Relaxed structures from a DFT study of the aqueous equilibrium [SiO(OH)3]⁻ + C6H5NO2 ⇌ [Si(C6H4NO2)(OH)4]⁻; ligand, in any protonation state: picolinate

They can include metastable forms and fragments. Learned potentials proposed many of the starting structures.

A dissolved species (6 C, 8 H, 1 N, 6 O and 1 Si atoms, charge -1, singlet), relaxed in B3LYP-D4 in a continuum of water:
22
pbc="F F F"
Si 1.419 -1.021 -0.207
N -0.145 0.354 -0.133
C -0.227 1.508 -0.798
C -1.336 2.348 -0.664
C -2.377 1.969 0.185
C -2.28 0.759 0.877
C -1.142 -0.018 0.685
C -0.898 -1.344 1.345
O 0.218 -1.887 1.003
O -1.712 -1.84 2.131
H 0.614 1.756 -1.446
H -1.373 3.284 -1.223
H -3.254 2.607 0.307
H -3.066 0.416 1.55
O 0.552 -1.735 -1.546
O 2.054 -0.209 1.208
O 2.303 0.031 -1.259
O 2.492 -2.379 -0.092
H 2.631 0.522 0.95
H 2.205 -0.224 -2.185
H 0.225 -2.62 -1.343
H 3.098 -2.276 0.654

A dissolved species (6 C, 6 H, 1 N, 5 O and 1 Si atoms, charge -1, singlet), relaxed in B3LYP-D4 in a continuum of water:
19
pbc="F F F"
Si -3.094 -0.555 0.785
N 1.848 0.854 0.59
C 2.989 0.936 -0.094
C 3.123 0.493 -1.417
C 2.01 -0.059 -2.049
C 0.809 -0.146 -1.34
C 0.777 0.323 -0.021
C -0.483 0.248 0.797
O -0.537 0.608 1.967
O -1.519 -0.236 0.138
H 3.845 1.375 0.429
H 4.083 0.582 -1.929
H 2.071 -0.417 -3.079
H -0.085 -0.57 -1.795
O -4.074 -0.852 -0.386
O -3.46 0.774 1.699
O -2.829 -1.764 1.892
H -2.738 1.066 2.279
H -2.736 -2.66 1.536

A dissolved species with 12 outer waters (6 C, 32 H, 1 N, 18 O and 1 Si atoms, charge -1, singlet), relaxed in B3LYP-D4 in a continuum of water:
58
pbc="F F F"
Si 0.387 0.482 -0.616
N -0.99 1.862 -1.235
C -0.805 2.837 -2.129
C -1.841 3.708 -2.473
C -3.09 3.554 -1.869
C -3.269 2.532 -0.932
C -2.186 1.71 -0.647
C -2.214 0.567 0.322
O -1.084 -0.036 0.438
O -3.246 0.248 0.925
H 0.187 2.907 -2.572
H -1.661 4.493 -3.208
H -3.915 4.222 -2.123
H -4.224 2.369 -0.431
O -0.226 -0.535 -1.901
O 0.763 1.603 0.671
O 1.595 1.195 -1.636
O 1.332 -0.818 0.061
H 1.411 2.276 0.428
H 1.74 0.712 -2.464
H -0.704 -1.342 -1.604
H 1.94 -0.537 0.78
O 3.995 1.493 -0.411
H 4.681 1.124 -0.987
H 3.143 1.373 -0.91
O -1.224 -3.147 2.606
H -0.505 -3.253 1.929
H -1.178 -3.929 3.174
O -1.46 -0.722 3.895
H -1.325 -0.907 4.836
H -1.324 -1.591 3.446
O 0.036 1.532 3.243
H -0.472 0.706 3.409
H 0.247 1.535 2.271
O 0.556 -3.269 0.585
H 1.334 -3.844 0.567
H 0.883 -2.338 0.394
O -1.547 -2.913 -1.197
H -0.792 -3.216 -0.648
H -2.261 -2.765 -0.536
O 1.692 -1.084 -3.747
H 2.368 -1.426 -3.124
H 0.907 -0.966 -3.157
O -3.374 -2.556 0.927
H -2.694 -2.836 1.581
H -3.388 -1.578 1.009
O -1.961 0.083 -3.914
H -1.32 -0.059 -3.172
H -2.04 1.044 -3.996
O 3.42 -0.154 1.775
H 3.716 0.482 1.084
H 3.181 0.389 2.562
O 2.617 1.291 4.02
H 2.675 0.739 4.814
H 1.644 1.362 3.821
O 3.278 -1.868 -1.536
H 2.566 -1.475 -0.965
H 4.029 -1.265 -1.433
